Relaxed crystal structures

Ti4Fe8Sn3Sb (Pm-3m), relaxed in r2SCAN:
{"group": "Pm-3m", "cell": {"a": 6.116}, "sites": [["Sb", "1a", 0, 0, 0], ["Sn", "3c", 0, 0.5, 0.5], ["Ti", "1b", 0.5, 0.5, 0.5], ["Ti", "3d", 0.5, 0, 0], ["Fe", "8g", 0.2489, 0.2489, 0.2489]]}

KTiTe2 (R-3m), relaxed in r2SCAN:
{"group": "R-3m", "cell": {"a": 4.153, "c": 24.39}, "sites": [["K", "3a", 0, 0, 0], ["Ti", "3b", 0, 0, 0.5], ["Te", "6c", 0, 0, 0.231]]}

Rb6Ti7Te14 (R-3), relaxed in r2SCAN:
{"group": "R-3", "cell": {"a": 10.841, "c": 25.77}, "sites": [["Rb", "18f", 0.2742, 0.8602, -0.0001], ["Ti", "3b", 0, 0, 0.5], ["Ti", "18f", 0.2917, 0.8632, 0.4987], ["Te", "6c", 0, 0, 0.2298], ["Te", "18f", 0.2835, 0.8558, 0.2284], ["Te", "18f", 0.7102, 0.1462, 0.2273]]}

Na6CaTi7Te14 (P-3), relaxed in r2SCAN:
{"group": "P-3", "cell": {"a": 10.871, "c": 7.411}, "sites": [["Ti", "1a", 0, 0, 0], ["Ti", "6g", 0.294, 0.8445, 0.0004], ["Ca", "1b", 0, 0, 0.5], ["Na", "6g", 0.2844, 0.8609, 0.5047], ["Te", "2d", "1/3", "2/3", 0.2354], ["Te", "6g", 0.1922, 0.2408, 0.209], ["Te", "6g", 0.4739, 0.0936, 0.2162]]}

K12Ti13Te26 (R-3), relaxed in PBEsol:
{"group": "R-3", "cell": {"a": 14.387, "c": 24.719}, "sites": [["K", "18f", 0.2221, 0.9246, 0.0001], ["K", "18f", 0.4639, 0.8486, 0], ["Ti", "3b", 0, 0, 0.5], ["Ti", "18f", 0.2285, 0.9183, 0.4995], ["Ti", "18f", 0.4586, 0.841, 0.4985], ["Te", "6c", 0, 0, 0.2351], ["Te", "18f", 0.2345, 0.9262, 0.2317], ["Te", "18f", 0.7682, 0.078, 0.2301], ["Te", "18f", 0.4632, 0.8469, 0.2314], ["Te", "18f", 0.5411, 0.1576, 0.2306]]}

K7Ti7SbTe13 (R3), relaxed in r2SCAN:
{"group": "R3", "cell": {"a": 10.955, "c": 24.487}, "sites": [["K", "3a", 0, 0, 0], ["K", "9b", 0.2869, 0.8577, 0.0022], ["K", "9b", 0.714, 0.1432, 0.001], ["Ti", "3a", 0, 0, 0.4997], ["Ti", "9b", 0.2822, 0.8556, 0.502], ["Ti", "9b", 0.7091, 0.1504, 0.5023], ["Sb", "3a", 0, 0, 0.2343], ["Te", "3a", 0, 0, 0.7709], ["Te", "9b", 0.2841, 0.8573, 0.2316], ["Te", "9b", 0.715, 0.1407, 0.2324], ["Te", "9b", 0.2867, 0.8576, 0.7703], ["Te", "9b", 0.7123, 0.1392, 0.7708]]}

K7Ti7SbTe13 (P1), relaxed in r2SCAN:
{"group": "P1", "cell": {"a": 8.252, "b": 10.903, "c": 10.963, "alpha": 60.25, "beta": 89.89, "gamma": 89.72}, "sites": [["K", "1a", 0, 0, 0], ["K", "1a", 0.0001, 0.2869, 0.1412], ["K", "1a", 0.0001, 0.716, 0.854], ["K", "1a", 0.0025, 0.4344, 0.7093], ["K", "1a", 0.002, 0.5714, 0.2841], ["K", "1a", 0.0032, 0.8621, 0.4242], ["K", "1a", 0.9995, 0.1493, 0.563], ["Ti", "1a", 0.4973, 0.1405, 0.5849], ["Ti", "1a", 0.4966, 0.7308, 0.8562], ["Ti", "1a", 0.4984, 0.8584, 0.4266], ["Ti", "1a", 0.4998, 0.0036, 0.9767], ["Ti", "1a", 0.5009, 0.4303, 0.7238], ["Ti", "1a", 0.502, 0.5735, 0.2822], ["Ti", "1a", 0.5036, 0.2838, 0.1311], ["Sb", "1a", 0.2979, 0.956, 0.8037], ["Te", "1a", 0.3036, 0.2368, 0.9477], ["Te", "1a", 0.3091, 0.672, 0.6653], ["Te", "1a", 0.3127, 0.5263, 0.0895], ["Te", "1a", 0.3142, 0.3842, 0.5239], ["Te", "1a", 0.3136, 0.8136, 0.2301], ["Te", "1a", 0.3153, 0.102, 0.3779], ["Te", "1a", 0.6859, 0.3313, 0.3318], ["Te", "1a", 0.6885, 0.048, 0.1848], ["Te", "1a", 0.6904, 0.9074, 0.619], ["Te", "1a", 0.6912, 0.6217, 0.474], ["Te", "1a", 0.6946, 0.4827, 0.9004], ["Te", "1a", 0.6957, 0.7646, 0.0442], ["Te", "1a", 0.6995, 0.1935, 0.7603]]}

K7Ti7SbTe13 (P1), relaxed in r2SCAN:
{"group": "P1", "cell": {"a": 10.962, "b": 10.963, "c": 10.336, "alpha": 89.83, "beta": 57.92, "gamma": 119.77}, "sites": [["Ti", "1a", 0.0166, 0.0159, 0.9903], ["Ti", "1a", 0.2816, 0.8383, -0.007], ["Ti", "1a", 0.1359, 0.4193, -0.0047], ["Ti", "1a", 0.5589, 0.692, -0.0035], ["Ti", "1a", 0.7052, 0.1318, -0.0074], ["Ti", "1a", 0.8316, 0.5604, 0.0007], ["Ti", "1a", 0.4283, 0.2895, -0.0059], ["Sb", "1a", 0.3162, 0.2978, 0.8004], ["Te", "1a", 0.4585, 0.7186, 0.7966], ["Te", "1a", 0.8818, 0.0041, 0.8102], ["Te", "1a", 0.1616, 0.8623, 0.8104], ["Te", "1a", 0.5894, 0.1476, 0.8068], ["Te", "1a", 0.0182, 0.4338, 0.8079], ["Te", "1a", 0.7454, 0.5824, 0.792], ["Te", "1a", 0.5242, 0.2569, 0.191], ["Te", "1a", 0.6737, 0.6908, 0.1878], ["Te", "1a", 0.1105, 0.9777, 0.1817], ["Te", "1a", 0.8148, 0.1137, 0.189], ["Te", "1a", 0.3861, 0.8284, 0.1885], ["Te", "1a", 0.956, 0.5413, 0.1867], ["Te", "1a", 0.2397, 0.4014, 0.1944], ["K", "1a", -0.0132, 0.4864, 0.4971], ["K", "1a", 0.275, 0.348, 0.4998], ["K", "1a", 0.5613, 0.2017, 0.4967], ["K", "1a", 0.8483, 0.0597, 0.4998], ["K", "1a", 0.136, 0.9209, 0.496], ["K", "1a", 0.4146, 0.7732, 0.4999], ["K", "1a", 0.7129, 0.6365, 0.4857]]}

Rb6Ti7Te14 (P-3), relaxed in r2SCAN:
{"group": "P-3", "cell": {"a": 10.824, "c": 8.698}, "sites": [["Ti", "1a", 0, 0, 0], ["Ti", "6g", 0.2849, 0.8431, 0.0007], ["Rb", "6g", 0.2696, 0.8615, 0.5024], ["Te", "2d", "1/3", "2/3", 0.1996], ["Te", "6g", 0.1903, 0.2365, 0.1752], ["Te", "6g", 0.4783, 0.0917, 0.1859]]}

Rb6Ti7Te14 (R3), relaxed in r2SCAN:
{"group": "R3", "cell": {"a": 10.842, "c": 25.954}, "sites": [["Ti", "3a", 0, 0, 0], ["Ti", "9b", 0.295, 0.8715, 0.0019], ["Ti", "9b", 0.7255, 0.1457, -0.0002], ["Rb", "9b", 0.2737, 0.8578, 0.1685], ["Rb", "9b", 0.7255, 0.1351, 0.1681], ["Te", "3a", 0, 0, 0.3954], ["Te", "3a", 0, 0, 0.6064], ["Te", "9b", 0.2854, 0.852, 0.397], ["Te", "9b", 0.7169, 0.1484, 0.3941], ["Te", "9b", 0.2867, 0.8567, 0.6036], ["Te", "9b", 0.7115, 0.1443, 0.6093]]}
